Relaxed structures from a DFT study of C on O's site in Al2O3 (R-3c)

They can include metastable forms, forms that only their symmetry keeps from distorting, and reference structures, such as a clean host or a free molecule. Many lattices were held, and may come from another functional. Learned potentials proposed many of the starting structures, and made any amorphous part.

A supercell with the defect (32 Al, 1 C and 47 O atoms, charge +2), relaxed in r2SCAN:
80
Lattice="4.7596 8.2438 0 9.5191 0 0 4.7596 -2.7479 -8.6642" pbc="T T T"
Al 9.541 0.017 -8.496
Al 14.298 -0.005 -8.401
Al 11.898 4.122 -8.41
Al 16.672 4.134 -8.418
O 10.477 -1.317 -7.656
O 5.708 -1.381 -7.565
O 7.914 -0.17 -7.614
O 12.637 -0.078 -7.591
O 10.221 1.496 -7.6
O 12.818 2.752 -7.562
O 10.239 4.003 -7.595
O 17.4 5.63 -7.598
O 15.049 1.504 -7.525
O 8.021 2.745 -7.545
O 15.003 4.01 -7.534
O 12.66 5.563 -7.532
Al 7.215 1.256 -6.832
Al 9.524 5.497 -6.755
Al 14.364 5.593 -6.843
Al 11.859 1.386 -6.735
Al 11.943 -1.304 -6.302
Al 14.227 2.683 -6.321
Al 9.507 2.771 -6.274
Al 7.128 -1.405 -6.247
O 15.742 5.604 -5.503
O 4.049 -1.485 -5.418
O 8.791 -1.478 -5.441
O 11.132 0.136 -5.436
O 6.418 0.169 -5.435
O 8.505 1.447 -5.41
O 13.338 1.364 -5.403
O 11.148 2.644 -5.421
O 8.796 4.26 -5.43
O 11.004 5.469 -5.397
O 6.139 2.875 -5.051
O 13.661 4.063 -5.141
Al 4.759 -0.005 -4.566
Al 9.484 0.062 -4.582
Al 7.202 4.327 -4.617
Al 11.836 4.078 -4.477
Al 11.862 1.336 -4.093
C 5.256 3.66 -4.065
Al 9.54 5.513 -4.091
Al 14.27 5.658 -4.144
Al 7.121 1.381 -4.018
O 3.287 -0.024 -3.255
O 8.054 -0.008 -3.253
O 10.201 1.262 -3.262
O 5.487 1.153 -3.217
O 12.464 2.796 -3.179
O 7.811 2.926 -3.216
O 10.401 4.141 -3.22
O 7.814 5.386 -3.243
O 12.654 5.37 -3.246
O 10.251 6.948 -3.239
O 15.01 7.008 -3.245
Al 4.642 2.62 -2.461
Al 9.523 2.741 -2.396
Al 7.127 6.885 -2.393
Al 11.903 6.853 -2.397
Al 4.766 -0.05 -1.924
Al 9.51 0.001 -1.915
Al 11.883 4.109 -1.886
Al 7.252 4.109 -1.822
O 6.206 2.77 -1.159
O 1.65 -0.127 -1.069
O 6.412 -0.135 -1.07
O 4.029 1.448 -1.092
O 8.789 1.499 -1.091
O 4.04 3.998 -1.124
O 6.396 5.569 -1.13
O 11.183 5.604 -1.06
O 8.587 6.849 -1.071
O 13.359 6.863 -1.08
O 10.968 2.743 -1.039
O 8.844 4.02 -1.032
Al 7.142 1.376 -0.28
Al 4.76 5.49 -0.264
Al 2.386 1.356 -0.248
Al 9.546 5.521 -0.242

A supercell with the defect (32 Al, 1 C and 47 O atoms, charge +2), relaxed in HSE06:
80
Lattice="4.7596 8.2438 0 9.5191 0 0 4.7596 -2.7479 -8.6642" pbc="T T T"
Al 9.541 0.018 -8.499
Al 14.298 -0.006 -8.401
Al 11.898 4.122 -8.409
Al 16.673 4.134 -8.417
O 10.477 -1.315 -7.658
O 5.709 -1.381 -7.564
O 7.915 -0.172 -7.614
O 12.638 -0.078 -7.59
O 10.22 1.497 -7.6
O 12.818 2.751 -7.562
O 10.239 4.004 -7.595
O 17.4 5.63 -7.598
O 15.05 1.504 -7.525
O 8.021 2.746 -7.545
O 15.001 4.01 -7.535
O 12.662 5.563 -7.531
Al 7.217 1.254 -6.835
Al 9.523 5.497 -6.756
Al 14.366 5.595 -6.847
Al 11.857 1.386 -6.736
Al 11.944 -1.303 -6.301
Al 14.225 2.678 -6.325
Al 9.507 2.772 -6.274
Al 7.129 -1.407 -6.245
O 15.742 5.605 -5.505
O 4.05 -1.486 -5.418
O 8.792 -1.482 -5.439
O 11.131 0.136 -5.436
O 6.419 0.17 -5.435
O 8.504 1.448 -5.411
O 13.337 1.362 -5.404
O 11.148 2.644 -5.421
O 8.795 4.261 -5.429
O 11.005 5.467 -5.396
O 13.67 4.05 -5.126
O 6.128 2.885 -5.041
Al 4.76 -0.005 -4.568
Al 9.483 0.062 -4.583
Al 7.201 4.33 -4.617
Al 11.835 4.077 -4.474
Al 11.861 1.334 -4.092
C 5.244 3.658 -4.083
Al 9.541 5.514 -4.09
Al 14.273 5.658 -4.137
Al 7.122 1.382 -4.015
O 3.287 -0.024 -3.255
O 8.055 -0.008 -3.254
O 10.2 1.261 -3.263
O 5.488 1.153 -3.218
O 12.46 2.795 -3.177
O 7.811 2.927 -3.217
O 10.4 4.141 -3.219
O 7.813 5.386 -3.243
O 12.653 5.369 -3.246
O 10.251 6.948 -3.24
O 15.011 7.01 -3.244
Al 4.643 2.625 -2.47
Al 9.523 2.741 -2.398
Al 7.128 6.885 -2.393
Al 11.903 6.852 -2.399
Al 4.766 -0.048 -1.924
Al 9.51 0.002 -1.914
Al 11.883 4.109 -1.883
Al 7.251 4.109 -1.821
O 6.207 2.771 -1.16
O 1.651 -0.127 -1.069
O 6.412 -0.135 -1.071
O 4.03 1.451 -1.095
O 8.789 1.499 -1.092
O 4.039 3.999 -1.123
O 6.397 5.57 -1.13
O 11.183 5.604 -1.06
O 8.587 6.85 -1.071
O 13.359 6.863 -1.081
O 10.966 2.743 -1.038
O 8.844 4.02 -1.033
Al 2.388 1.356 -0.25
Al 7.142 1.376 -0.282
Al 4.761 5.491 -0.265
Al 9.547 5.522 -0.246

A supercell with the defect (32 Al, 1 C and 47 O atoms, charge +2), relaxed in PBEsol:
80
Lattice="4.7596 8.2438 0 9.5191 0 0 4.7596 -2.7479 -8.6642" pbc="T T T"
Al 9.54 0.016 -8.493
Al 14.298 -0.007 -8.402
Al 11.895 4.121 -8.409
Al 16.67 4.137 -8.415
O 10.478 -1.317 -7.652
O 5.709 -1.381 -7.565
O 7.915 -0.174 -7.61
O 12.636 -0.078 -7.594
O 10.218 1.497 -7.598
O 12.817 2.749 -7.567
O 10.237 4.002 -7.595
O 17.4 5.632 -7.597
O 15.049 1.502 -7.532
O 8.021 2.748 -7.544
O 15.001 4.006 -7.533
O 12.657 5.561 -7.528
Al 7.214 1.259 -6.833
Al 9.525 5.498 -6.756
Al 14.361 5.589 -6.838
Al 11.858 1.385 -6.738
Al 11.943 -1.306 -6.3
Al 14.227 2.676 -6.329
Al 9.509 2.771 -6.271
Al 7.129 -1.403 -6.242
O 15.742 5.601 -5.499
O 4.051 -1.487 -5.417
O 8.794 -1.483 -5.438
O 11.132 0.136 -5.437
O 6.418 0.171 -5.435
O 8.504 1.45 -5.41
O 13.337 1.362 -5.405
O 11.152 2.643 -5.421
O 8.799 4.26 -5.428
O 11.005 5.468 -5.396
O 13.672 4.054 -5.137
O 6.134 2.866 -5.05
Al 4.76 -0.004 -4.567
Al 9.483 0.06 -4.586
Al 7.203 4.322 -4.613
Al 11.839 4.079 -4.478
Al 11.863 1.336 -4.092
C 5.248 3.648 -4.083
Al 9.539 5.514 -4.089
Al 14.284 5.653 -4.13
Al 7.121 1.38 -4.017
O 3.291 -0.021 -3.255
O 8.056 -0.01 -3.255
O 10.199 1.264 -3.264
O 5.49 1.153 -3.215
O 12.461 2.797 -3.175
O 7.808 2.932 -3.225
O 10.403 4.144 -3.218
O 7.816 5.389 -3.239
O 12.66 5.366 -3.246
O 10.252 6.951 -3.239
O 15.014 7.017 -3.243
Al 4.647 2.629 -2.466
Al 9.521 2.744 -2.4
Al 7.13 6.889 -2.393
Al 11.905 6.852 -2.4
Al 4.766 -0.046 -1.92
Al 9.51 0.004 -1.914
Al 11.883 4.109 -1.883
Al 7.243 4.113 -1.826
O 6.203 2.77 -1.162
O 1.65 -0.126 -1.068
O 6.412 -0.135 -1.069
O 4.031 1.451 -1.089
O 8.788 1.502 -1.094
O 4.041 3.999 -1.123
O 6.392 5.574 -1.13
O 11.185 5.607 -1.061
O 8.584 6.851 -1.071
O 13.358 6.866 -1.081
O 10.966 2.743 -1.038
O 8.843 4.018 -1.038
Al 7.141 1.379 -0.282
Al 4.756 5.492 -0.264
Al 2.387 1.355 -0.248
Al 9.545 5.52 -0.25

A supercell with the defect (32 Al, 1 C and 47 O atoms, charge +2), relaxed in RPBE:
80
Lattice="4.7596 8.2438 0 9.5191 0 0 4.7596 -2.7479 -8.6642" pbc="T T T"
Al 9.539 0.017 -8.493
Al 14.298 -0.006 -8.401
Al 11.895 4.121 -8.409
Al 16.67 4.137 -8.414
O 10.473 -1.317 -7.652
O 5.705 -1.38 -7.564
O 7.917 -0.169 -7.609
O 12.637 -0.074 -7.595
O 10.22 1.494 -7.598
O 12.813 2.75 -7.566
O 10.239 4.005 -7.595
O 17.402 5.629 -7.597
O 15.05 1.499 -7.53
O 8.016 2.749 -7.542
O 15.004 4.009 -7.532
O 12.659 5.558 -7.527
Al 7.213 1.261 -6.83
Al 9.525 5.497 -6.756
Al 14.36 5.588 -6.836
Al 11.858 1.386 -6.738
Al 11.944 -1.304 -6.301
Al 14.227 2.678 -6.327
Al 9.509 2.77 -6.271
Al 7.129 -1.403 -6.241
O 15.746 5.603 -5.498
O 4.049 -1.484 -5.417
O 8.792 -1.479 -5.437
O 11.13 0.133 -5.437
O 6.417 0.167 -5.434
O 8.508 1.449 -5.408
O 13.341 1.361 -5.405
O 11.151 2.647 -5.421
O 8.797 4.256 -5.428
O 11.009 5.468 -5.396
O 6.142 2.865 -5.06
O 13.663 4.061 -5.148
Al 4.76 -0.005 -4.567
Al 9.483 0.059 -4.586
Al 7.203 4.323 -4.615
Al 11.84 4.08 -4.479
Al 11.863 1.335 -4.093
C 5.256 3.654 -4.071
Al 9.538 5.513 -4.089
Al 14.285 5.652 -4.131
Al 7.123 1.38 -4.017
O 3.287 -0.022 -3.255
O 8.052 -0.011 -3.254
O 10.201 1.266 -3.264
O 5.492 1.156 -3.214
O 12.466 2.793 -3.176
O 7.81 2.928 -3.225
O 10.399 4.143 -3.218
O 7.816 5.39 -3.241
O 12.663 5.369 -3.244
O 10.254 6.946 -3.239
O 15.016 7.011 -3.242
Al 4.65 2.629 -2.465
Al 9.521 2.744 -2.399
Al 7.129 6.888 -2.392
Al 11.905 6.851 -2.399
Al 4.766 -0.047 -1.919
Al 9.51 0.003 -1.913
Al 11.883 4.108 -1.883
Al 7.243 4.113 -1.829
O 6.206 2.77 -1.165
O 1.648 -0.123 -1.067
O 6.41 -0.132 -1.068
O 4.029 1.447 -1.089
O 8.786 1.498 -1.094
O 4.042 4.003 -1.126
O 6.388 5.569 -1.134
O 11.183 5.602 -1.06
O 8.588 6.85 -1.071
O 13.361 6.866 -1.08
O 10.97 2.743 -1.038
O 8.84 4.022 -1.038
Al 7.14 1.379 -0.283
Al 4.756 5.492 -0.264
Al 2.387 1.355 -0.247
Al 9.545 5.52 -0.248
